Relaxed structures: Fm-3m Au(111) on P-421m BaSe3(100)

9 cells of Au(111) on 2 of BaSe3(100), with [1-10] along [01-1]; the film is strained by −3.0% and −3.3% in the plane and +4.2% along its normal. The learned potential PET-MAD placed the film on the substrate, for up to three pairs of terminations. DFT then relaxed up to 6 Å on each side of the interface, with the rest of the substrate held and the rest of the film rigid, and the same atoms of each slab alone.

The interface (Au45Ba14Se42), relaxed in r2SCAN+rVV10:
101
Lattice="4.2286 7.3075 0 -4.2286 7.3075 0 0 0 50.4" pbc="T T F"
Se -2.121 9.313 6.781
Se 2.107 9.313 6.781
Se 0.778 3.45 8.08
Se 0.779 10.758 8.08
Ba 0.023 0.088 8.483
Ba 0.023 7.395 8.483
Se -2.148 4.957 9.476
Se 2.08 4.957 9.476
Se -2.055 8.767 10.561
Se 2.173 8.767 10.561
Ba 0.017 3.712 11.876
Ba 0.017 11.02 11.876
Se -0.733 7.349 11.958
Se 3.495 7.349 11.958
Se -2.056 5.91 13.303
Se 2.172 5.91 13.303
Se -2.172 9.564 14.161
Se 2.056 9.564 14.161
Ba 0 0 15.559
Se 0.724 3.654 15.559
Ba 0 7.308 15.559
Se 0.724 10.961 15.559
Se -2.172 5.051 16.956
Se 2.056 5.051 16.956
Se -2.056 8.705 17.815
Se 2.172 8.705 17.815
Ba 0 3.654 19.213
Se -0.724 7.308 19.213
Se 3.504 7.308 19.213
Ba 0 10.961 19.213
Se -2.056 5.91 20.61
Se 2.172 5.91 20.61
Se -2.172 9.564 21.469
Se 2.056 9.564 21.469
Ba 0 0 22.866
Se 0.724 3.654 22.866
Ba 0 7.308 22.866
Se 0.724 10.961 22.866
Se -2.172 5.051 24.264
Se 2.056 5.051 24.264
Se -2.056 8.705 25.123
Se 2.172 8.705 25.123
Ba -0.002 3.652 26.516
Se -0.737 7.294 26.516
Se 3.491 7.293 26.513
Ba 0.001 10.96 26.514
Se -2.068 5.911 27.947
Se 2.161 5.912 27.944
Se -2.204 9.487 28.718
Se 2.031 9.476 28.71
Se 0.672 3.612 30.034
Se 0.632 10.907 29.965
Ba -0.004 0.08 30.146
Ba -0.011 7.369 30.149
Se -2.168 5.032 31.378
Se 2.137 5.059 31.371
Au -2.899 8.967 33.424
Au -0.058 8.975 33.432
Au 2.768 8.959 33.392
Au -1.459 6.603 33.64
Au 1.336 6.585 33.619
Au -1.473 11.355 33.71
Au 1.357 11.369 33.704
Au -0.068 13.879 33.675
Au -0.07 4.071 33.759
Au -0.059 2.559 36.127
Au -1.47 5.03 36.14
Au 1.354 5.026 36.137
Au -2.873 7.463 36.126
Au -0.056 7.462 36.111
Au 2.751 7.459 36.124
Au -1.473 9.879 36.095
Au 1.356 9.884 36.091
Au -0.059 12.318 36.107
Au -0.055 1.067 38.585
Au -1.465 3.503 38.585
Au 1.354 3.503 38.585
Au -2.875 5.939 38.585
Au -0.055 5.939 38.585
Au 2.764 5.939 38.585
Au -1.465 8.375 38.585
Au 1.354 8.375 38.585
Au -0.055 10.811 38.585
Au -0.054 4.311 41.069
Au -1.464 6.747 41.069
Au 1.355 6.747 41.069
Au -2.873 9.183 41.069
Au -0.054 9.183 41.069
Au 2.765 9.183 41.069
Au -1.464 11.619 41.069
Au 1.356 11.619 41.069
Au -0.054 14.055 41.069
Au -0.052 2.691 43.615
Au -1.462 5.127 43.615
Au 1.357 5.127 43.615
Au -2.871 7.563 43.615
Au -0.052 7.563 43.615
Au 2.767 7.563 43.615
Au -1.462 9.999 43.615
Au 1.357 9.999 43.615
Au -0.052 12.434 43.615

The strained slab of Fm-3m Au(111) alone (Au45), relaxed in r2SCAN+rVV10:
45
Lattice="4.2286 7.3075 0 -4.2286 7.3075 0 0 0 24" pbc="T T F"
Au -0.05 4.062 7.037
Au -1.46 6.498 7.038
Au 1.359 6.498 7.038
Au -2.869 8.934 7.038
Au -0.05 8.934 7.037
Au 2.769 8.934 7.038
Au -1.46 11.369 7.037
Au 1.359 11.37 7.037
Au -0.05 13.805 7.038
Au -0.051 2.479 9.533
Au -1.461 4.915 9.533
Au 1.358 4.915 9.533
Au -2.87 7.351 9.533
Au -0.051 7.351 9.533
Au 2.768 7.351 9.533
Au -1.461 9.786 9.533
Au 1.358 9.787 9.533
Au -0.051 12.222 9.533
Au -0.048 0.916 12.005
Au -1.457 3.352 12.005
Au 1.362 3.352 12.005
Au -2.867 5.788 12.005
Au -0.048 5.788 12.005
Au 2.771 5.788 12.005
Au -1.457 8.224 12.005
Au 1.362 8.224 12.005
Au -0.048 10.659 12.005
Au -0.046 4.16 14.488
Au -1.456 6.596 14.488
Au 1.363 6.596 14.488
Au -2.865 9.032 14.488
Au -0.046 9.032 14.488
Au 2.773 9.032 14.488
Au -1.456 11.468 14.488
Au 1.363 11.468 14.488
Au -0.046 13.904 14.488
Au -0.045 2.54 17.034
Au -1.454 4.976 17.034
Au 1.365 4.976 17.034
Au -2.864 7.412 17.034
Au -0.045 7.412 17.034
Au 2.774 7.412 17.034
Au -1.454 9.848 17.034
Au 1.365 9.848 17.034
Au -0.045 12.283 17.034
